Relaxed surfaces of YLa4Te7 (C2/m)

Miller indices refer to the conventional cell with roughly a = 14.8 Å, b = 4.4 Å, c = 13.4 Å, beta = 105.2°. A slab's termination, or an adsorbate's site, needn't be the most stable one. Unless it was free, the lattice is the bulk crystal's, which may come from another functional.

A (001) slab (4 La, 7 Te and 1 Y atoms), relaxed in r2SCAN+rVV10 with the first 3 atoms held:
12
Lattice="4.4156 0 0 -2.2078 7.3324 0 0 0 26.9711" pbc="T T F"
Te 0 4.938 11.842
Te 0 1.218 13.652
La 2.208 3.558 13.958
Te 2.208 5.763 7.926
La 0 3.771 8.861
Te 2.208 1.776 9.872
La 2.208 7.067 10.807
Te 0 5.436 15.557
Y 0 0.079 16.471
Te 2.208 2.121 17.151
La 0 4.116 18.354
Te 2.208 6.157 19.249

A (001) slab (4 La, 7 Te and 1 Y atoms), relaxed in r2SCAN+rVV10 with the first 4 atoms held:
12
Lattice="4.4156 0 0 -2.2078 7.3324 0 0 0 26.9601" pbc="T T F"
Te 2.208 6.114 11.191
Te 2.208 2.394 13.002
La 0 0.255 13.973
Te 0 5.627 15.012
Te 0 5.385 7.676
Y 2.208 7.224 8.474
Te 2.208 2.039 8.912
La 0 3.791 10.508
La 2.208 3.569 16.049
Te 0 1.513 17.064
La 0 6.743 18
Te 2.208 4.803 19

A (31-1) slab (16 La, 28 Te and 4 Y atoms), relaxed in r2SCAN+rVV10:
48
Lattice="9.881 0 0 4.3899 13.1791 0 0 0 27.4844" pbc="T T F"
Te 6.05 2.783 7.479
La 2.961 2.891 8.442
Te 10.069 4.768 8.539
Te 10.066 0.885 8.606
Te 3.905 6.229 8.621
La 7.001 5.545 8.651
Y 7.006 0.417 9.074
Te 7.895 8.65 9.109
Te 8.381 12.955 9.14
La 11.037 7.781 9.169
Te 12.361 10.729 9.569
La 5.716 11.261 9.893
La 9.687 2.841 11.246
Te 2.997 3.23 11.495
Te 7.162 4.983 11.728
La 4.149 6.111 11.854
Te 7.009 1.1 11.96
Y 3.978 0.47 12.133
Te 11.216 7.446 12.199
La 8.139 8.08 12.315
Te 5.311 13.058 12.435
Te 5.143 9.16 12.46
La 12.452 11.148 12.889
Te 9.241 10.943 13.064
Te 9.993 3.467 14.42
La 6.782 3.262 14.595
Te 4.041 1.352 15.049
Te 4.21 5.25 15.024
La 11.095 6.33 15.17
Te 8.017 6.964 15.286
Y 0.985 0.761 15.352
Te 7.835 0.131 15.525
La 5.204 8.299 15.631
Te 12.071 9.427 15.756
Te 6.356 11.181 15.989
La 9.546 11.569 16.238
La 3.637 3.149 17.591
Te 6.872 3.681 17.915
Te 0.972 1.455 18.344
La 8.196 6.629 18.315
Y 7.838 0.814 18.41
Te 11.338 5.76 18.376
La 12.233 8.865 18.834
Te 4.778 0.346 18.879
Te 5.447 8.181 18.863
Te 9.165 9.642 18.946
La 6.391 11.519 19.043
Te 13.184 11.627 20.005

A (101) slab (12 La, 21 Te and 3 Y atoms), relaxed in r2SCAN+rVV10 with the first 12 atoms held:
36
Lattice="4.4156 0 0 0 22.3483 0 0 0 27.7318" pbc="T T F"
Te 2.208 21.02 12.132
Te 0 2.602 12.359
Te 0 6.676 13.081
La 2.208 8.977 13.554
La 2.208 18.034 13.75
Y 0 0 13.866
Te 0 11.174 13.866
La 2.208 4.315 13.982
La 2.208 13.371 14.178
Te 0 15.673 14.65
Te 0 19.746 15.373
Te 2.208 1.328 15.6
Te 2.208 19.115 7.906
Te 0 14.674 8.12
Te 2.208 0.784 8.755
Te 2.208 5.312 9.155
La 0 2.965 9.274
Y 2.208 16.472 9.278
La 0 20.643 9.578
La 0 7.451 10.011
Te 2.208 9.829 10.143
La 0 12.327 10.287
Te 0 17.763 11.261
Te 2.208 14.285 11.361
Te 2.208 8.064 16.37
Te 0 4.586 16.47
La 0 10.021 17.445
Te 2.208 12.519 17.589
La 0 14.898 17.721
La 0 1.705 18.154
Y 2.208 5.876 18.454
La 0 19.384 18.458
Te 2.208 17.036 18.577
Te 2.208 21.564 18.977
Te 0 7.674 19.612
Te 2.208 3.233 19.826

A (20-3) slab (24 La, 42 Te and 6 Y atoms), relaxed in r2SCAN+rVV10 with the first 26 atoms held:
72
Lattice="8.8312 0 0 2.2078 22.7631 0 0 0 28.3397" pbc="T T F"
Te 2.208 19.177 12.053
Te 6.623 19.177 12.053
Te 4.416 15.377 12.278
Te 8.831 15.377 12.278
Te 2.208 11.382 12.885
Te 6.623 11.382 12.885
Te 2.208 6.871 13.468
Te 6.623 6.871 13.468
La 4.416 9.294 13.986
La 8.831 9.294 13.986
La 4.416 18.176 14.034
La 8.831 18.176 14.034
Y 4.416 4.802 14.17
Y 8.831 4.802 14.17
La 2.208 14.191 14.306
La 6.623 14.191 14.306
La 4.416 0.31 14.354
La 8.831 0.31 14.354
Te 2.208 2.733 14.871
Te 6.623 2.733 14.871
Te 4.416 20.986 15.455
Te 8.831 20.986 15.455
Te 2.208 16.99 16.062
Te 6.623 16.99 16.062
Te 4.416 13.19 16.286
Te 8.831 13.19 16.286
Te 2.197 21.515 8.151
Te 6.634 21.515 8.151
Te 6.624 3.315 8.325
Te 8.83 17.108 8.455
Te 4.417 17.167 8.522
Te 4.4 12.823 9.153
Te 8.849 12.82 9.156
La 4.588 1.332 9.814
La 8.659 1.332 9.814
La 2.213 15.339 9.84
La 6.618 15.337 9.838
La 8.831 19.951 9.803
La 4.416 20.056 9.853
Y 2.207 10.853 10.003
Y 6.625 10.914 9.994
Te 4.49 8.673 10.176
Te 8.758 8.672 10.18
La 6.624 5.945 10.278
La 2.209 6.477 10.46
Te 4.201 4.156 11.261
Te 9.047 4.156 11.261
Te 2.208 0.23 11.791
Te 6.624 0.108 11.876
Te 2.208 9.375 16.549
Te 6.623 9.496 16.464
Te 4.2 5.448 17.079
Te 9.046 5.448 17.078
La 2.207 3.127 17.88
La 6.623 3.659 18.062
Te 4.489 0.933 18.16
Te 8.757 0.932 18.163
Y 4.416 21.515 18.337
Y 8.829 21.454 18.346
La 4.588 8.272 18.526
La 8.658 8.272 18.526
La 2.208 12.311 18.487
La 6.623 12.417 18.537
La 4.41 17.028 18.5
La 8.837 17.03 18.502
Te 2.224 19.544 19.187
Te 6.606 19.548 19.184
Te 2.206 15.2 19.817
Te 6.625 15.259 19.885
Te 6.623 6.289 20.015
Te 4.426 10.853 20.189
Te 8.821 10.853 20.189
